Relaxed structures from a DFT study of the reaction Si-Si + HF → Si-F + H-Si of one molecule with one Si-Si bond in hydrogenated amorphous silicon, with 10% H (modelled as H12Si108)

They can include metastable forms, forms that only their symmetry keeps from distorting, and reference structures, such as a clean host or a free molecule. Many lattices were held, and may come from another functional. Learned potentials proposed many of the starting structures, and made any amorphous part.

A cell of the film with the gas or its products, at a minimum along the reaction's path (1 F, 13 H and 108 Si atoms), relaxed in r2SCAN+rVV10:
122
Lattice="13.5731 0.2809 -0.1255 0.2768 13.2642 -0.0296 -0.1275 -0.0315 12.9481" pbc="T T T"
Si 12.726 11.522 0.029
Si 0.357 1.558 0.091
Si 2.905 10.105 0.057
H 11.329 0.988 0.154
H 12.364 10.086 0.165
Si 1.528 3.501 0.342
Si 7.303 3.338 0.51
H 12.46 7.882 0.535
Si 10.787 2.295 0.617
H 11.89 3.287 0.729
Si 8.717 8.686 1.048
Si 0.27 7.309 1.137
Si 6.801 7.266 1.102
Si 9.029 12.675 1.196
Si 3.376 2.324 1.263
Si 7.596 10.756 1.332
Si 7.147 1.113 1.386
H 11.875 5.938 1.85
Si 0.848 5.152 1.864
Si 3.108 5.773 1.857
Si 7.414 5.113 1.983
Si 2.909 11.332 2.094
Si 12.76 12.335 2.219
Si 0.172 0.789 2.377
H 11.355 9.569 2.443
Si 2.581 0.458 2.473
Si 10.399 1.919 2.845
Si 10.286 8.579 2.795
Si 3.912 3.913 2.94
Si 10.517 12.84 2.949
Si 1.054 8.521 2.982
Si 11.134 6.403 3.054
Si 5.66 8.074 3.053
Si 3.312 7.643 3.183
Si 0.909 10.811 3.273
Si 6.497 10.246 3.384
Si 9.265 5.176 3.481
Si 6.524 0.743 3.608
Si 12.551 2.452 3.748
Si 5.948 4.569 3.735
Si 4.399 11.05 3.859
Si 0.241 4.182 4.021
Si 4.299 0.09 4.139
Si 9.098 3.009 4.419
Si 8.763 12.783 4.593
Si 6.813 2.736 4.793
Si 6.304 6.628 4.802
Si 2.501 4.092 4.855
Si 12.536 6.159 4.929
Si 0.527 7.546 5.011
Si 9.471 8.909 4.976
Si 8.588 6.672 5.131
Si 2.62 6.538 5.166
Si 7.876 10.642 5.262
Si 1.167 11.135 5.615
Si 9.642 1.202 5.866
Si 11.979 1.494 5.864
Si 3.429 10.358 5.89
Si 4.389 0.647 6.395
Si 13.556 9.557 6.362
Si 11.252 9.04 6.524
Si 3.521 8.088 6.634
Si 3.099 2.661 6.674
Si 0.409 13.116 6.756
Si 5.571 7.166 6.913
Si 6.225 2.024 7.007
Si 11.573 6.748 7.035
Si 9.356 5.979 7.203
Si 6.782 10.78 7.426
Si 4.545 11.742 7.449
Si 1.406 1.621 7.811
Si 8.426 1.8 7.757
Si 11.558 2.687 7.888
Si 4.687 3.312 8.266
Si 9.538 3.841 8.256
Si 6.501 8.65 8.412
Si 10.158 9.554 8.527
Si 5.413 5.495 8.558
Si 8.645 7.702 8.638
Si 0.617 8.716 8.706
F 2.357 6.234 8.78
Si 2.781 7.837 8.801
Si 13.422 12.879 8.842
Si 8.58 11.312 8.862
Si 13.532 3.217 8.983
Si 12.742 7.213 9.104
Si 8.946 0.283 9.429
H 4.293 6.047 9.365
Si 3.258 11.586 9.449
Si 11.267 0.927 9.526
Si 1.68 0.294 9.676
Si 0.989 10.743 9.748
Si 0.245 5.025 10.127
Si 4.778 8.476 10.172
Si 11.335 8.711 10.392
Si 9.839 4.521 10.516
Si 3.995 2.966 10.566
Si 6.634 5.549 10.564
Si 8.702 6.526 10.637
Si 7.609 1.417 11.032
Si 12.546 2.266 10.976
H 12.324 9.648 10.99
Si 8.284 10.45 11.034
H 1.195 8.18 11.229
Si 6.208 3.394 11.288
Si 12.026 4.523 11.273
Si 4.344 10.487 11.278
Si 2.256 4.483 11.351
H 9.409 11.244 11.626
Si 9.361 8.427 11.76
Si 5.432 6.976 11.95
Si 1.816 0.229 11.971
Si 1.112 11.328 12.021
Si 9.019 2.947 12.113
H 11.586 12.125 12.084
Si 3.936 1.223 12.174
Si 6.395 11.167 12.223
Si 6.053 0.234 12.389
Si 3.321 6.201 12.544
Si 1.807 7.961 12.586
H 11.928 5.092 12.651
H 9.532 12.71 12.799

A cell of the film after the reaction (1 F, 13 H and 108 Si atoms), relaxed in r2SCAN+rVV10:
122
Lattice="13.5731 0.2809 -0.1255 0.2768 13.2642 -0.0296 -0.1275 -0.0315 12.9481" pbc="T T T"
Si 12.722 11.527 0.021
Si 0.339 1.563 0.087
Si 2.902 10.106 0.06
H 12.337 10.097 0.146
H 11.309 1.012 0.155
Si 1.512 3.504 0.354
Si 7.278 3.356 0.503
Si 10.768 2.319 0.619
H 12.433 7.897 0.565
H 11.87 3.313 0.725
Si 8.712 8.689 1.039
Si 0.247 7.318 1.15
Si 6.802 7.262 1.108
Si 9.016 12.692 1.188
Si 3.363 2.328 1.265
Si 7.595 10.765 1.334
Si 7.131 1.131 1.386
H 11.844 5.918 1.838
Si 0.831 5.158 1.87
Si 3.089 5.781 1.872
Si 7.399 5.113 1.995
Si 2.902 11.331 2.099
Si 12.753 12.334 2.215
Si 0.159 0.79 2.373
H 11.353 9.56 2.434
Si 2.569 0.459 2.472
Si 10.384 1.934 2.848
Si 10.28 8.576 2.789
Si 3.906 3.917 2.942
Si 10.509 12.854 2.938
Si 11.119 6.396 3.048
Si 1.058 8.526 2.984
Si 5.663 8.075 3.053
Si 3.313 7.647 3.201
Si 0.9 10.813 3.28
Si 6.498 10.246 3.385
Si 9.246 5.181 3.495
Si 6.509 0.755 3.611
Si 12.54 2.45 3.75
Si 5.935 4.582 3.754
Si 4.396 11.041 3.86
Si 0.232 4.178 4.019
Si 4.287 0.082 4.135
Si 9.076 3.012 4.429
Si 8.756 12.79 4.583
Si 6.788 2.74 4.816
Si 6.292 6.649 4.819
Si 2.488 4.084 4.853
Si 12.536 6.16 4.912
Si 0.53 7.542 5.001
Si 9.489 8.912 4.982
Si 8.582 6.681 5.148
Si 2.616 6.529 5.182
Si 7.888 10.646 5.257
Si 1.161 11.123 5.624
Si 9.624 1.202 5.868
Si 11.966 1.486 5.866
Si 3.42 10.36 5.897
Si 4.376 0.631 6.388
Si 13.595 9.524 6.394
Si 11.279 9.032 6.537
Si 3.077 2.641 6.662
Si 3.471 8.1 6.663
Si 0.388 13.094 6.754
Si 5.518 7.213 6.914
Si 6.19 2.01 7.029
Si 11.597 6.737 7.022
Si 9.391 5.967 7.198
Si 6.799 10.797 7.417
Si 4.55 11.736 7.451
H 7.091 4.9 7.738
Si 1.395 1.59 7.801
Si 8.407 1.804 7.758
Si 11.559 2.665 7.897
Si 4.628 3.32 8.27
Si 9.552 3.83 8.251
Si 5.767 5.351 8.299
Si 6.533 8.664 8.388
Si 10.175 9.552 8.533
Si 8.663 7.698 8.615
Si 0.705 8.625 8.735
Si 13.416 12.83 8.838
Si 2.918 7.809 8.888
Si 8.592 11.315 8.865
Si 13.535 3.187 8.986
F 2.869 6.167 9.027
Si 12.757 7.184 9.093
Si 8.939 0.289 9.433
Si 3.261 11.576 9.447
Si 11.267 0.9 9.528
Si 1.665 0.268 9.668
Si 1.008 10.696 9.742
Si 0.243 4.996 10.119
Si 4.874 8.529 10.195
Si 11.331 8.674 10.392
Si 9.785 4.538 10.51
Si 6.481 5.591 10.544
Si 3.965 2.986 10.572
Si 8.597 6.525 10.618
Si 7.592 1.433 11.025
Si 12.525 2.265 10.973
H 12.332 9.583 11.013
Si 8.285 10.453 11.036
Si 11.988 4.53 11.249
H 1.158 8.19 11.236
Si 6.179 3.413 11.277
Si 4.352 10.516 11.29
Si 2.24 4.496 11.369
H 9.418 11.232 11.632
Si 9.332 8.406 11.74
Si 1.798 0.23 11.963
Si 5.384 7.012 11.983
Si 1.111 11.322 12.012
Si 8.996 2.962 12.112
H 11.593 12.151 12.078
Si 3.914 1.232 12.169
Si 6.401 11.191 12.227
Si 6.038 0.255 12.389
H 11.927 5.108 12.625
Si 3.28 6.225 12.562
Si 1.77 7.977 12.594
H 9.51 12.728 12.787

A cell of the film with the gas or its products, at a minimum along the reaction's path (1 F, 13 H and 108 Si atoms), relaxed in r2SCAN+rVV10:
122
Lattice="13.5731 0.2809 -0.1255 0.2768 13.2642 -0.0296 -0.1275 -0.0315 12.9481" pbc="T T T"
Si 12.762 11.53 0.043
Si 0.35 1.582 0.111
Si 2.946 10.137 0.107
H 11.305 1.021 0.183
H 12.369 10.103 0.179
Si 1.53 3.526 0.365
Si 7.27 3.39 0.491
Si 10.766 2.331 0.645
H 12.474 7.921 0.587
H 11.877 3.312 0.755
Si 8.76 8.715 1.051
Si 0.288 7.342 1.176
Si 6.856 7.291 1.151
Si 9.039 12.728 1.205
Si 3.382 2.346 1.276
Si 7.149 1.17 1.405
Si 7.636 10.789 1.357
Si 0.869 5.181 1.888
Si 3.128 5.808 1.889
H 11.917 5.944 1.864
Si 7.456 5.135 1.992
Si 2.937 11.362 2.148
Si 12.789 12.347 2.238
Si 0.185 0.81 2.403
H 11.412 9.582 2.443
Si 2.598 0.49 2.515
Si 10.34 8.598 2.797
Si 10.412 1.955 2.879
Si 3.947 3.933 2.94
Si 1.099 8.541 3.015
Si 10.538 12.877 2.954
Si 11.184 6.419 3.068
Si 5.709 8.102 3.087
Si 3.365 7.679 3.215
Si 0.929 10.825 3.325
Si 6.54 10.274 3.413
Si 9.308 5.199 3.487
Si 6.544 0.785 3.635
Si 5.982 4.603 3.733
Si 12.569 2.467 3.783
Si 4.444 11.088 3.903
Si 0.279 4.192 4.037
Si 4.326 0.133 4.187
Si 9.114 3.049 4.453
Si 8.787 12.815 4.601
Si 6.828 2.782 4.817
Si 6.359 6.644 4.826
Si 2.539 4.1 4.853
Si 12.592 6.169 4.943
Si 0.606 7.534 5.03
Si 9.568 8.938 5
Si 8.65 6.704 5.138
Si 2.707 6.553 5.19
Si 7.945 10.663 5.276
Si 1.191 11.121 5.672
Si 9.625 1.237 5.895
Si 11.967 1.496 5.899
Si 3.457 10.402 5.93
Si 4.421 0.697 6.448
Si 11.364 9.033 6.576
Si 0.133 9.197 6.592
Si 3.033 2.63 6.678
Si 3.563 8.135 6.685
Si 0.367 13.079 6.794
Si 5.598 7.196 6.922
Si 11.638 6.729 7.05
Si 6.19 2.181 7.056
Si 9.421 5.975 7.196
Si 6.84 10.8 7.427
F 1.492 5.253 7.54
Si 4.605 11.775 7.48
Si 1.361 1.583 7.836
Si 8.395 1.847 7.784
Si 11.561 2.66 7.94
H 2.259 5.595 7.997
Si 4.527 3.435 8.276
Si 9.552 3.848 8.286
Si 6.591 8.673 8.396
Si 4.831 5.75 8.614
Si 8.718 7.73 8.591
Si 10.235 9.578 8.552
Si 0.883 8.486 8.797
Si 3.181 7.656 8.941
Si 8.624 11.323 8.876
Si 13.426 12.758 8.872
Si 13.524 3.181 9.051
Si 12.782 7.169 9.13
Si 8.933 0.307 9.442
Si 3.309 11.595 9.472
Si 11.274 0.871 9.557
Si 1.662 0.246 9.691
Si 1.101 10.632 9.751
Si 0.207 4.984 10.194
Si 4.982 8.588 10.255
Si 11.34 8.657 10.414
Si 9.748 4.567 10.537
Si 6.369 5.615 10.471
Si 3.945 2.977 10.584
Si 8.52 6.54 10.565
Si 7.588 1.455 11.032
Si 12.498 2.259 11.013
H 12.338 9.54 11.078
Si 8.32 10.478 11.053
Si 6.162 3.436 11.251
Si 11.947 4.531 11.315
H 1.191 8.232 11.275
Si 4.391 10.557 11.332
Si 2.263 4.537 11.389
H 9.468 11.235 11.65
Si 9.308 8.396 11.728
Si 1.797 0.235 11.985
Si 5.452 7.047 12.042
Si 1.148 11.315 12.021
Si 8.994 2.971 12.128
H 11.628 12.156 12.108
Si 3.913 1.231 12.189
Si 6.445 11.224 12.255
Si 6.05 0.282 12.415
Si 3.324 6.269 12.58
Si 1.81 8.012 12.629
H 11.873 5.095 12.694
H 9.53 12.757 12.801

A cell of the film after the reaction (1 F, 13 H and 108 Si atoms), relaxed in r2SCAN+rVV10:
122
Lattice="13.5731 0.2809 -0.1255 0.2768 13.2642 -0.0296 -0.1275 -0.0315 12.9481" pbc="T T T"
Si 12.735 11.509 0.022
Si 0.354 1.537 0.106
Si 2.931 10.094 0.075
H 12.333 10.083 0.14
H 11.325 0.988 0.158
Si 1.528 3.472 0.383
Si 7.292 3.332 0.5
H 12.481 7.888 0.54
Si 10.782 2.293 0.627
H 11.883 3.286 0.745
Si 8.739 8.685 1.035
Si 6.864 7.223 1.141
Si 0.295 7.307 1.124
Si 9.027 12.667 1.204
Si 3.381 2.301 1.288
Si 7.594 10.748 1.339
Si 7.15 1.114 1.404
H 11.891 5.934 1.825
Si 0.855 5.147 1.875
Si 3.114 5.769 1.899
Si 7.444 5.072 2.001
Si 2.926 11.317 2.112
Si 12.768 12.309 2.219
Si 0.176 0.765 2.392
Si 2.59 0.438 2.504
H 11.378 9.556 2.469
Si 10.298 8.564 2.781
Si 10.401 1.894 2.853
Si 3.916 3.897 2.957
Si 11.15 6.387 3.033
Si 5.672 8.064 3.035
Si 1.085 8.5 2.981
Si 10.526 12.817 2.95
Si 3.331 7.624 3.248
Si 0.924 10.792 3.267
Si 6.472 10.242 3.384
Si 9.305 5.124 3.47
Si 6.524 0.725 3.628
Si 5.957 4.543 3.74
Si 12.552 2.432 3.759
Si 4.37 11.006 3.916
Si 0.243 4.167 4.022
Si 4.578 13.319 4.148
Si 9.1 2.976 4.434
Si 8.773 12.763 4.595
Si 6.347 6.617 4.747
Si 6.812 2.721 4.818
Si 2.495 4.08 4.869
Si 12.553 6.155 4.907
Si 9.425 8.876 4.941
Si 0.542 7.545 5.017
Si 8.612 6.63 5.099
Si 7.865 10.629 5.246
Si 2.634 6.524 5.251
Si 1.157 11.138 5.607
Si 9.636 1.178 5.886
Si 11.973 1.48 5.881
Si 3.392 10.294 5.968
Si 13.43 9.609 6.255
Si 4.394 0.641 6.428
Si 11.186 9.016 6.472
Si 3.073 2.638 6.68
Si 3.579 8.003 6.762
Si 0.396 13.097 6.775
Si 5.7 7.172 6.854
Si 6.203 2.061 7.045
Si 11.573 6.728 6.998
Si 9.374 5.944 7.174
Si 6.8 10.783 7.417
Si 4.546 11.722 7.466
Si 1.398 1.589 7.832
Si 8.414 1.8 7.771
Si 11.563 2.671 7.905
Si 4.62 3.362 8.273
Si 9.545 3.826 8.264
H 1.836 8.313 8.254
Si 6.618 8.65 8.392
Si 5.305 5.572 8.517
Si 10.189 9.564 8.509
Si 8.722 7.686 8.596
Si 0.453 8.751 8.556
Si 3.708 7.233 8.947
Si 8.593 11.311 8.857
Si 13.435 12.845 8.867
Si 13.535 3.193 9.007
Si 12.737 7.174 9.063
Si 8.95 0.28 9.438
Si 11.277 0.904 9.54
Si 3.259 11.547 9.455
F 2.366 6.586 9.595
Si 1.692 0.26 9.69
Si 1.005 10.682 9.736
Si 0.236 5.001 10.152
Si 5.085 8.53 10.311
Si 11.335 8.671 10.367
Si 9.807 4.521 10.523
Si 6.551 5.548 10.519
Si 3.975 2.973 10.585
Si 8.643 6.518 10.598
Si 7.609 1.41 11.036
Si 12.539 2.256 10.995
H 12.348 9.571 10.989
Si 8.296 10.458 11.031
H 1.264 8.212 11.211
Si 6.2 3.387 11.269
Si 11.998 4.514 11.279
Si 4.367 10.504 11.299
Si 2.25 4.479 11.417
H 9.436 11.237 11.616
Si 9.341 8.41 11.726
Si 1.812 0.206 11.982
Si 5.499 6.954 12.039
Si 1.125 11.291 12.015
Si 9.014 2.94 12.118
H 11.616 12.146 12.077
Si 3.928 1.215 12.185
Si 6.415 11.191 12.231
Si 6.056 0.247 12.406
Si 3.346 6.207 12.592
Si 1.834 7.962 12.578
H 11.918 5.089 12.655
H 9.527 12.702 12.806

A cell of the film with the gas or its products, at a minimum along the reaction's path (1 F, 13 H and 108 Si atoms), relaxed in r2SCAN+rVV10:
122
Lattice="12.8895 0.1706 -0.2173 0.1676 13.565 -0.2378 -0.2162 -0.2357 13.3633" pbc="T T T"
Si 12.38 2.098 -0.162
Si 3.992 8.947 0.104
Si 4.763 13.235 0.144
Si 11.501 10.681 0.162
Si 6.202 6.167 0.327
Si 8.466 5.299 0.535
H 11.068 7.102 0.588
Si 9.59 7.346 0.627
Si 0.859 11.156 0.614
H 11.232 13.507 1.012
Si 3.185 3.435 1.221
H 1.847 4.105 1.238
Si 7.256 9.949 1.158
Si 8.542 13.312 1.177
Si 6.535 12.138 1.293
Si 5.761 8.201 1.415
Si 7.116 1.791 1.688
Si 2.66 10.026 1.731
Si 11.953 1.011 1.826
Si 4.753 5.085 1.847
Si 3.137 13.434 1.845
Si 0.917 12.891 2.135
Si 9.115 9.044 2.244
Si 8.193 3.742 2.272
Si 10.885 10.565 2.486
H 11.109 6.622 2.936
Si 3.389 1.889 2.982
Si 9.65 12.592 3.133
Si 3.823 11.677 3.19
H 12.801 4.741 3.275
Si 2.243 8.279 3.322
Si 3.554 6.34 3.409
Si 6.463 4.68 3.476
Si 5.972 12.557 3.498
Si 5.603 1.406 3.566
Si 10.688 1.05 3.746
Si 5.314 7.835 3.713
Si 9.338 2.876 4.101
H 3.182 9.072 4.189
Si 10.609 6.73 4.34
Si 8.787 8.167 4.379
Si 12.363 10.401 4.386
Si 0.658 12.286 4.437
F 5.277 9.276 4.499
Si 7.023 6.687 4.613
Si 7.95 12.006 4.684
Si 0.451 4.636 4.888
Si 2.758 4.749 5.042
Si 2.749 2.333 5.199
Si 5.914 3.171 5.18
Si 0.93 8.379 5.243
Si 10.093 4.69 5.315
Si 2.834 12.035 5.251
Si 12.157 0.708 5.442
Si 12.489 6.779 5.639
Si 7.906 2.179 5.814
Si 8.628 10.056 5.832
Si 0.518 2.551 5.966
H 11.251 4.157 6.103
Si 10.92 10.738 6.195
Si 7.567 0.036 6.625
Si 3.372 0.495 6.649
Si 6.834 6.274 6.88
Si 3.312 10.419 6.875
Si 11.37 12.973 6.875
Si 2.707 8.123 6.976
Si 5.329 4.506 7.127
Si 3.277 5.672 7.125
Si 8.894 5.241 7.195
Si 5.447 -0.046 7.664
Si 8.391 3.112 7.858
Si 12.082 7.325 7.895
Si 12.117 9.674 7.896
Si 7.37 10.084 7.878
Si 5.26 11.249 8.017
Si 9.415 13.351 8.036
Si 1.291 10.717 8.171
Si 0.816 2.906 8.285
Si 0.354 12.802 8.529
Si 1.929 0.863 8.622
Si 6.681 7.931 8.559
Si 10.183 6.26 8.8
Si 6.325 3.341 8.919
Si 2.131 4.727 9.039
Si 9.776 1.88 9.207
Si 8.949 11.324 9.243
Si 2.572 8.005 9.391
Si 11.876 2.972 9.593
Si 5.512 1.22 9.651
Si 0.806 6.535 9.705
Si 8.269 6.936 9.931
Si 11.111 10.476 9.871
Si 4.859 7.628 10.046
Si 2.202 10.127 10.2
Si 4.347 11.014 10.188
Si 12.312 12.509 10.403
Si 7.21 4.867 10.47
Si 3.293 1.028 10.586
Si 10.919 4.94 10.616
H 12.566 2.187 10.67
Si 3.34 4.581 11.184
Si 8.077 11.866 11.332
Si 6.959 0.521 11.403
Si 8.973 1.777 11.366
Si 5.32 5.782 11.415
Si 12.311 6.758 11.408
Si 3.417 12.614 11.525
Si 5.098 9.364 11.581
Si 11.054 8.885 11.666
Si 8.963 4.096 11.832
Si 1.309 11.583 11.839
Si 8.856 8.104 11.886
Si 10.811 0.416 11.951
H 2.382 5.349 12.047
Si 7.291 9.813 12.218
Si 3.633 2.572 12.368
H 0.157 6.302 12.894
Si 9.837 12.326 12.856
H 2.898 7.584 13.011
Si 5.582 1.386 13.126
H 0.732 1.558 13.116
H 11.773 3.295 13.094

A cell of the film after the reaction (1 F, 13 H and 108 Si atoms), relaxed in r2SCAN+rVV10:
122
Lattice="12.8895 0.1706 -0.2173 0.1676 13.565 -0.2378 -0.2162 -0.2357 13.3633" pbc="T T T"
H 11.999 3.524 -0.246
Si 12.396 2.092 -0.147
Si 3.997 8.953 0.115
Si 11.527 10.671 0.184
Si 4.786 13.228 0.159
Si 6.2 6.152 0.336
Si 8.469 5.297 0.546
H 11.074 7.096 0.601
Si 9.596 7.343 0.639
Si 0.903 11.098 0.666
H 11.257 13.494 1.029
Si 3.19 3.402 1.232
Si 7.263 9.941 1.169
Si 8.559 13.315 1.199
H 1.849 4.069 1.256
Si 6.554 12.134 1.311
Si 5.761 8.193 1.417
Si 7.125 1.798 1.715
Si 11.984 0.996 1.839
Si 2.696 9.941 1.828
Si 4.746 5.065 1.855
Si 3.166 13.385 1.87
Si 0.941 12.869 2.148
H 0.605 7.57 2.186
Si 8.186 3.764 2.307
Si 9.123 9.043 2.257
Si 10.901 10.558 2.506
H 11.053 6.623 2.939
Si 3.396 1.854 2.995
Si 1.827 7.978 2.954
Si 3.843 11.636 3.242
Si 9.671 12.592 3.151
H 12.79 4.72 3.281
Si 3.438 6.331 3.329
Si 6.444 4.712 3.503
Si 5.989 12.541 3.52
Si 5.612 1.398 3.589
Si 5.156 7.847 3.684
Si 10.708 1.054 3.756
Si 9.364 2.89 4.114
Si 10.598 6.751 4.356
Si 8.746 8.169 4.386
F 4.835 9.268 4.431
Si 12.411 10.385 4.389
Si 0.674 12.29 4.452
Si 6.911 6.764 4.63
Si 7.972 12.01 4.703
Si 0.436 4.638 4.896
Si 2.745 4.75 5.024
Si 2.751 2.335 5.204
Si 5.925 3.174 5.194
Si 1.06 8.387 5.159
Si 10.111 4.705 5.337
Si 2.844 12.049 5.282
Si 12.171 0.706 5.459
Si 12.531 6.836 5.598
Si 7.925 2.188 5.821
Si 8.649 10.056 5.844
Si 0.524 2.553 5.979
H 11.264 4.19 6.141
Si 10.954 10.72 6.197
Si 7.585 0.045 6.636
Si 3.386 0.51 6.668
Si 6.822 6.284 6.895
Si 2.775 8.131 6.943
Si 3.338 10.438 6.901
Si 11.389 12.958 6.887
Si 5.336 4.499 7.14
Si 3.29 5.67 7.105
Si 8.885 5.25 7.197
Si 5.465 -0.033 7.678
Si 8.396 3.119 7.869
Si 12.108 7.323 7.874
Si 12.137 9.668 7.911
Si 7.392 10.089 7.893
Si 5.288 11.264 8.034
Si 9.434 13.351 8.044
Si 1.308 10.711 8.183
Si 0.831 2.908 8.295
Si 1.94 0.863 8.639
Si 6.693 7.939 8.578
Si 0.37 12.798 8.551
Si 10.197 6.265 8.786
Si 6.333 3.342 8.937
Si 2.149 4.732 9.035
Si 9.792 1.885 9.209
Si 8.969 11.329 9.26
Si 2.583 8.003 9.367
Si 11.889 2.978 9.601
Si 5.526 1.219 9.672
Si 0.818 6.535 9.697
Si 8.291 6.942 9.936
Si 11.128 10.475 9.884
Si 4.864 7.634 10.055
Si 2.227 10.115 10.206
Si 4.363 11.019 10.2
Si 12.34 12.495 10.432
Si 7.227 4.873 10.477
Si 3.304 1.019 10.604
Si 10.927 4.947 10.611
H 12.572 2.193 10.683
Si 3.357 4.577 11.185
Si 6.977 0.521 11.422
Si 8.994 1.775 11.37
Si 5.332 5.784 11.419
Si 12.325 6.761 11.402
Si 8.097 11.865 11.353
Si 3.426 12.604 11.548
Si 5.103 9.369 11.596
Si 11.067 8.886 11.679
Si 8.978 4.096 11.841
Si 8.87 8.104 11.897
Si 1.333 11.538 11.872
Si 10.829 0.411 11.965
H 2.395 5.346 12.044
Si 7.3 9.81 12.227
Si 3.649 2.569 12.376
H 0.173 6.294 12.884
Si 9.859 12.324 12.879
H 2.902 7.595 13.007
Si 5.598 1.385 13.145
H 0.747 1.56 13.121

A cell of the film with the gas or its products, at a minimum along the reaction's path (1 F, 13 H and 108 Si atoms), relaxed in r2SCAN+rVV10:
122
Lattice="12.8895 0.1706 -0.2173 0.1676 13.565 -0.2378 -0.2162 -0.2357 13.3633" pbc="T T T"
Si 12.371 2.079 -0.154
H 11.985 3.515 -0.245
Si 3.98 8.953 0.085
Si 11.485 10.672 0.181
Si 4.762 13.23 0.161
Si 6.192 6.157 0.356
Si 8.464 5.305 0.561
H 11.049 7.133 0.612
Si 9.568 7.358 0.646
Si 0.86 11.088 0.665
H 11.25 13.472 1.029
Si 3.154 3.365 1.186
H 1.842 4.083 1.221
Si 7.182 9.926 1.18
Si 8.528 13.328 1.202
Si 6.529 12.138 1.312
Si 5.66 8.176 1.488
Si 7.098 1.825 1.713
Si 11.969 0.985 1.836
Si 4.787 4.947 1.786
Si 2.716 9.988 1.794
Si 3.155 13.368 1.882
Si 0.927 12.857 2.15
Si 8.169 3.784 2.324
Si 9.061 9.056 2.252
Si 10.852 10.551 2.497
H 10.963 6.624 2.926
Si 3.38 1.85 2.979
Si 9.64 12.59 3.148
H 12.815 4.71 3.247
Si 3.869 11.613 3.229
Si 3.534 6.154 3.296
Si 2.487 8.197 3.378
Si 6.417 4.751 3.512
Si 5.984 12.578 3.525
Si 5.595 1.442 3.611
Si 10.683 1.042 3.746
Si 4.887 8.149 3.74
Si 9.345 2.879 4.117
Si 10.508 6.761 4.342
Si 8.624 8.171 4.364
Si 12.373 10.365 4.371
Si 0.632 12.263 4.442
Si 6.664 6.896 4.583
Si 7.951 12.017 4.709
Si 0.419 4.628 4.876
Si 2.738 4.704 5.052
Si 2.637 2.257 5.164
Si 5.915 3.231 5.219
Si 1.061 8.409 5.234
Si 2.797 11.936 5.241
Si 10.092 4.704 5.327
Si 12.131 0.682 5.459
Si 12.489 6.831 5.555
Si 7.898 2.195 5.828
Si 8.602 10.048 5.839
Si 0.447 2.549 5.988
H 11.241 4.222 6.156
Si 10.911 10.693 6.185
Si 7.54 0.051 6.637
Si 3.292 0.359 6.648
Si 6.828 6.387 6.844
Si 3.307 10.387 6.91
Si 11.335 12.935 6.879
H 3.629 2.594 7.028
Si 2.734 8.095 7.019
Si 3.271 5.673 7.13
Si 5.389 4.62 7.181
Si 8.854 5.282 7.162
Si 5.413 -0.048 7.668
Si 8.393 3.145 7.86
Si 12.085 7.316 7.852
Si 12.096 9.656 7.907
Si 7.366 10.098 7.902
F 3.698 2.803 7.982
Si 5.256 11.253 8.034
Si 9.39 13.358 8.045
Si 1.268 10.692 8.188
Si 0.77 2.891 8.313
Si 1.86 0.815 8.63
Si 6.676 7.954 8.591
Si 0.306 12.764 8.554
Si 10.171 6.264 8.773
Si 6.354 3.376 8.947
Si 2.081 4.736 9.046
Si 9.759 1.891 9.214
Si 8.936 11.338 9.268
Si 2.565 7.989 9.427
Si 11.847 2.969 9.613
Si 5.507 1.231 9.654
Si 0.773 6.543 9.701
Si 8.275 6.947 9.94
Si 11.089 10.463 9.884
Si 4.852 7.616 10.07
Si 2.189 10.115 10.216
Si 4.33 11.012 10.199
Si 12.296 12.477 10.442
Si 7.228 4.881 10.502
Si 3.276 0.993 10.572
Si 10.895 4.946 10.607
H 12.541 2.196 10.697
Si 3.325 4.575 11.178
Si 6.939 0.518 11.417
Si 8.956 1.777 11.372
Si 5.315 5.769 11.435
Si 12.281 6.765 11.402
Si 8.064 11.866 11.362
Si 5.09 9.365 11.583
Si 3.4 12.6 11.551
Si 11.031 8.885 11.682
Si 8.967 4.095 11.862
Si 8.836 8.108 11.902
Si 1.3 11.543 11.881
Si 10.791 0.408 11.961
H 2.379 5.343 12.056
Si 7.27 9.812 12.243
Si 3.607 2.545 12.337
H 0.138 6.295 12.877
Si 9.825 12.33 12.885
H 2.834 7.636 12.983
Si 5.564 1.392 13.141
H 0.72 1.537 13.11
